Relaxed structures: P63/mmc Mg(0001) on P63/mcm Nb5N6(0001)

3 cells of Mg(0001) on 1 of Nb5N6(0001), with [1-100] along [11-20]; the film is strained by −4.5% and −4.5% in the plane and +2.0% along its normal. The learned potential PET-MAD placed the film on the substrate, for up to three pairs of terminations. DFT then relaxed up to 6 Å on each side of the interface, with the rest of the substrate held and the rest of the film rigid, and the same atoms of each slab alone.

The interface (15 Mg, 18 N and 15 Nb atoms), relaxed in r2SCAN+rVV10:
48
Lattice="5.1997 0 0 -2.5999 4.5031 0 0 0 43.2" pbc="T T F"
Nb 2.602 1.495 7.502
N 1.774 0.042 8.399
N 4.275 1.511 8.397
N 1.756 2.943 8.392
Nb 0.817 1.484 9.747
Nb -1.718 3.052 9.748
Nb 0.909 4.462 9.747
N 1.768 0.008 11.063
N 4.308 1.524 11.06
N 1.727 2.965 11.062
Nb 2.603 1.497 12.34
Nb 0 2.998 12.334
N 3.43 0 13.61
N 0.885 1.532 13.61
N -1.715 2.971 13.61
Nb 1.687 0 14.94
Nb -0.843 1.461 14.94
Nb 1.756 3.042 14.94
N 3.43 0 16.27
N 0.885 1.532 16.27
N -1.715 2.971 16.27
Nb 2.592 1.501 17.543
Nb 0 2.998 17.527
N 1.77 0.01 18.796
N 4.303 1.532 18.798
N 1.721 2.965 18.803
Nb 0.828 1.472 20.12
Nb -1.74 3.053 20.12
Nb 0.909 4.486 20.118
N -0.87 1.545 21.48
N 1.695 2.979 21.483
N -0.83 4.481 21.476
Nb 2.601 1.502 22.43
Mg -0.006 3.005 22.944
Mg 2.604 4.494 24.094
Mg 2.598 1.494 25.22
Mg -0.034 3.024 26.581
Mg 5.153 0.034 27.504
Mg 2.551 1.538 27.998
Mg 3.419 0.042 30.365
Mg 0.819 1.543 30.365
Mg 3.419 3.044 30.365
Mg 5.149 0.044 33.005
Mg 2.55 1.545 33.005
Mg -0.05 3.047 33.005
Mg 3.421 0.042 35.669
Mg 0.822 1.543 35.669
Mg 3.421 3.044 35.669

The slab of P63/mcm Nb5N6(0001) alone (18 N and 15 Nb atoms), relaxed in r2SCAN+rVV10:
33
Lattice="5.1997 0 0 -2.5999 4.5031 0 0 0 28" pbc="T T F"
Nb 2.602 1.495 6.563
N 1.774 0.042 7.461
N 4.275 1.511 7.458
N 1.756 2.943 7.453
Nb 0.817 1.484 8.809
Nb -1.718 3.052 8.809
Nb 0.909 4.462 8.809
N 1.768 0.008 10.124
N 4.308 1.524 10.122
N 1.727 2.965 10.123
Nb 2.603 1.497 11.401
Nb 0 2.998 11.395
N 3.43 0 12.671
N 0.885 1.532 12.671
N -1.715 2.971 12.671
Nb 1.687 0 14.002
Nb -0.843 1.461 14.002
Nb 1.756 3.042 14.002
N 3.43 0 15.332
N 0.885 1.532 15.332
N -1.715 2.971 15.332
Nb 2.594 1.499 16.623
Nb -0.004 2.997 16.576
N 1.766 0.016 17.858
N 4.3 1.525 17.858
N 1.728 2.965 17.859
Nb 0.805 1.484 19.18
Nb -1.718 3.067 19.18
Nb 0.913 4.461 19.178
N 1.774 0.041 20.526
N 4.276 1.516 20.525
N 1.749 2.947 20.526
Nb 2.6 1.502 21.44

The strained slab of P63/mmc Mg(0001) alone (15 Mg atoms), relaxed in r2SCAN+rVV10:
15
Lattice="5.1997 0 0 -2.5999 4.5031 0 0 0 24" pbc="T T F"
Mg 3.409 0.04 6.699
Mg 0.807 1.545 6.703
Mg 3.407 3.042 6.702
Mg 5.145 0.043 9.364
Mg 2.546 1.542 9.365
Mg -0.053 3.049 9.366
Mg 3.414 0.039 11.997
Mg 0.814 1.54 11.997
Mg 3.414 3.041 11.997
Mg 5.144 0.041 14.637
Mg 2.544 1.542 14.637
Mg -0.056 3.044 14.637
Mg 3.416 0.039 17.301
Mg 0.816 1.54 17.301
Mg 3.416 3.041 17.301
